Relaxed point defects in HfSnPd (F-43m)

Each is one defect in a periodic cell, named by the atoms that it adds and removes. Nearby atoms may have rearranged, and its site needn't be the most stable one. Unless it was free, the lattice is the bulk crystal's, which may come from another functional.

One interstitial Pd atom (Hf36Pd37Sn36, charge +3, atomic moments summing to 0.8 μB), relaxed in r2SCAN+rVV10:
109
Lattice="0 -6.3014 12.6027 12.6027 0 6.3014 -6.3014 12.6027 0" pbc="T T T"
Pd 1.577 1.572 1.575
Pd -1.579 4.725 1.575
Sn 0.002 -0.001 3.141
Hf 3.158 -0.011 3.142
Hf 0.005 3.153 3.133
Sn 3.154 3.151 3.148
Hf -3.154 6.3 3.143
Sn -0.003 6.308 3.145
Sn -3.141 9.441 3.138
Hf 0.001 9.444 3.155
Sn 0.005 12.6 3.152
Pd 1.594 -1.599 4.701
Pd -1.577 1.573 4.726
Pd 4.724 1.566 4.723
Pd 1.594 4.747 4.703
Pd -1.576 7.87 4.727
Pd 4.724 7.875 4.723
Pd 1.578 11.023 4.729
Sn 0.046 3.199 6.248
Hf 0.046 -0.045 6.252
Sn 3.155 -0.001 6.294
Hf 6.307 -0.007 6.301
Sn 9.45 0.003 6.298
Hf 12.596 0.004 6.303
Sn 6.29 3.142 6.31
Hf 9.451 3.139 6.306
Hf 3.167 3.151 6.291
Sn -3.155 6.304 6.292
Hf 0.009 6.312 6.294
Sn 3.152 6.307 6.3
Hf 6.291 6.292 6.303
Sn 9.444 6.298 6.307
Sn -6.297 9.449 6.295
Hf -3.139 9.444 6.298
Hf 3.152 9.445 6.302
Sn 0 9.455 6.297
Sn 6.296 9.453 6.301
Pd 4.725 -1.575 7.872
Pd -1.571 1.56 7.869
Pd 1.569 1.575 7.876
Pd 7.878 1.573 7.877
Pd -1.575 4.715 7.871
Pd 4.717 4.724 7.877
Pd -4.723 7.874 7.872
Pd 1.573 7.874 7.877
Pd 7.872 7.872 7.869
Pd 4.727 11.027 7.873
Sn 3.155 -3.15 9.45
Sn 6.297 0.006 9.446
Hf 9.446 -0.016 9.435
Hf 6.296 3.144 9.442
Sn 9.446 3.155 9.443
Sn 6.289 6.311 9.442
Hf -0.005 9.443 9.443
Hf 6.301 9.443 9.441
Sn 3.149 9.453 9.445
Hf 0.014 -3.171 9.46
Sn 0.05 -0.04 9.506
Hf 3.17 -0.012 9.456
Sn -3.199 3.201 9.495
Hf 0.047 3.188 9.5
Sn 3.155 3.158 9.455
Hf -3.154 6.31 9.457
Sn 0.003 6.304 9.453
Hf 3.157 6.306 9.454
Pd 7.852 -1.599 11.003
Pd -1.581 1.575 11.028
Pd 4.726 1.577 11.028
Pd -4.75 4.747 11.043
Pd 1.597 4.746 11.045
Pd 7.854 4.743 11.004
Pd -1.572 7.872 11.026
Pd 4.727 7.884 11.027
Pd 1.6 -1.595 11.052
Sn 9.4 -0.044 12.549
Sn -0.002 -3.15 12.606
Hf 3.162 -3.164 12.61
Sn 6.299 -3.153 12.603
Hf 9.446 -3.167 12.597
Hf 0.003 -0.012 12.619
Sn 3.154 0.007 12.608
Hf 6.286 -0.014 12.595
Hf 3.154 3.147 12.61
Hf -3.159 3.154 12.617
Sn 0.004 3.159 12.608
Sn 6.291 3.159 12.597
Hf 9.402 3.184 12.554
Sn -3.148 6.304 12.606
Hf 0.006 6.303 12.611
Sn 3.157 6.315 12.609
Hf 6.295 6.3 12.599
Pd 7.878 -4.726 14.184
Pd 4.727 -1.577 14.18
Pd 11.033 -1.566 14.177
Pd 1.571 1.579 14.176
Pd 7.878 1.575 14.178
Pd -1.569 4.724 14.175
Pd 4.725 4.727 14.176
Hf 3.153 0.003 15.745
Sn 6.295 6.309 15.749
Hf 6.296 -3.164 15.755
Sn 9.448 -3.149 15.755
Sn 6.294 -0.001 15.756
Hf 9.406 -0.042 15.799
Sn 3.148 3.156 15.752
Hf 6.284 3.152 15.755
Hf 3.152 6.293 15.756
Pd 11.025 -4.722 17.324
Pd 7.854 -1.596 17.347
